Relaxed structures: TiPd2In

In TiPd2In, every Ti atom was replaced by Sc or Zn. Each began in the structure of TiPd2In, and the atoms and the lattice relaxed within its symmetry.

TiPd2In (Fm-3m), relaxed in BEEF-vdW (VASP):
{"group": "Fm-3m", "cell": {"a": 6.491}, "sites": [["In", "4b", 0, 0, 0.5], ["Pd", "8c", 0.25, 0.25, 0.25], ["Ti", "4a", 0, 0, 0]]}

TiPd2In (Fm-3m), relaxed in LAK (VASP):
{"group": "Fm-3m", "cell": {"a": 6.529}, "sites": [["In", "4b", 0, 0, 0.5], ["Pd", "8c", 0.25, 0.25, 0.25], ["Ti", "4a", 0, 0, 0]]}

TiPd2In (Fm-3m), relaxed in optB88-vdW (CP2K):
{"group": "Fm-3m", "cell": {"a": 6.462}, "sites": [["In", "4b", 0, 0, 0.5], ["Pd", "8c", 0.25, 0.25, 0.25], ["Ti", "4a", 0, 0, 0]]}

ScPd2In (Fm-3m), relaxed in BEEF-vdW (VASP):
{"group": "Fm-3m", "cell": {"a": 6.626}, "sites": [["In", "4b", 0, 0, 0.5], ["Pd", "8c", 0.25, 0.25, 0.25], ["Sc", "4a", 0, 0, 0]]}

ScPd2In (Fm-3m), relaxed in LAK (VASP):
{"group": "Fm-3m", "cell": {"a": 6.673}, "sites": [["In", "4b", 0, 0, 0.5], ["Pd", "8c", 0.25, 0.25, 0.25], ["Sc", "4a", 0, 0, 0]]}

ScPd2In (Fm-3m), relaxed in optB88-vdW (CP2K):
{"group": "Fm-3m", "cell": {"a": 6.585}, "sites": [["In", "4b", 0, 0, 0.5], ["Pd", "8c", 0.25, 0.25, 0.25], ["Sc", "4a", 0, 0, 0]]}

ZnPd2In (Fm-3m), relaxed in BEEF-vdW (VASP):
{"group": "Fm-3m", "cell": {"a": 6.441}, "sites": [["In", "4b", 0, 0, 0.5], ["Pd", "8c", 0.25, 0.25, 0.25], ["Zn", "4a", 0, 0, 0]]}

ZnPd2In (Fm-3m), relaxed in LAK (VASP):
{"group": "Fm-3m", "cell": {"a": 6.472}, "sites": [["In", "4b", 0, 0, 0.5], ["Pd", "8c", 0.25, 0.25, 0.25], ["Zn", "4a", 0, 0, 0]]}

ZnPd2In (Fm-3m), relaxed in optB88-vdW (CP2K):
{"group": "Fm-3m", "cell": {"a": 6.413}, "sites": [["In", "4b", 0, 0, 0.5], ["Pd", "8c", 0.25, 0.25, 0.25], ["Zn", "4a", 0, 0, 0]]}

ScPd2In (Fm-3m), held on the lattice of TiPd2In, relaxed in r2SCAN (our DFT code):
{"group": "Fm-3m", "cell": {"a": 6.401}, "sites": [["In", "4b", 0, 0, 0.5], ["Pd", "8c", 0.25, 0.25, 0.25], ["Sc", "4a", 0, 0, 0]]}

ScPd2In (Fm-3m), held on the lattice of TiPd2In, relaxed in PBEsol (our DFT code):
{"group": "Fm-3m", "cell": {"a": 6.361}, "sites": [["In", "4b", 0, 0, 0.5], ["Pd", "8c", 0.25, 0.25, 0.25], ["Sc", "4a", 0, 0, 0]]}

ScPd2In (Fm-3m), held on the lattice of TiPd2In, relaxed in BEEF-vdW (VASP):
{"group": "Fm-3m", "cell": {"a": 6.491}, "sites": [["In", "4b", 0, 0, 0.5], ["Pd", "8c", 0.25, 0.25, 0.25], ["Sc", "4a", 0, 0, 0]]}

ScPd2In (Fm-3m), held on the lattice of TiPd2In, relaxed in LAK (VASP):
{"group": "Fm-3m", "cell": {"a": 6.529}, "sites": [["In", "4b", 0, 0, 0.5], ["Pd", "8c", 0.25, 0.25, 0.25], ["Sc", "4a", 0, 0, 0]]}

ScPd2In (Fm-3m), held on the lattice of TiPd2In, relaxed in HSE06 (our DFT code):
{"group": "Fm-3m", "cell": {"a": 6.397}, "sites": [["In", "4b", 0, 0, 0.5], ["Pd", "8c", 0.25, 0.25, 0.25], ["Sc", "4a", 0, 0, 0]]}

ScPd2In (Fm-3m), held on the lattice of TiPd2In, relaxed in optB88-vdW (CP2K):
{"group": "Fm-3m", "cell": {"a": 6.462}, "sites": [["In", "4b", 0, 0, 0.5], ["Pd", "8c", 0.25, 0.25, 0.25], ["Sc", "4a", 0, 0, 0]]}
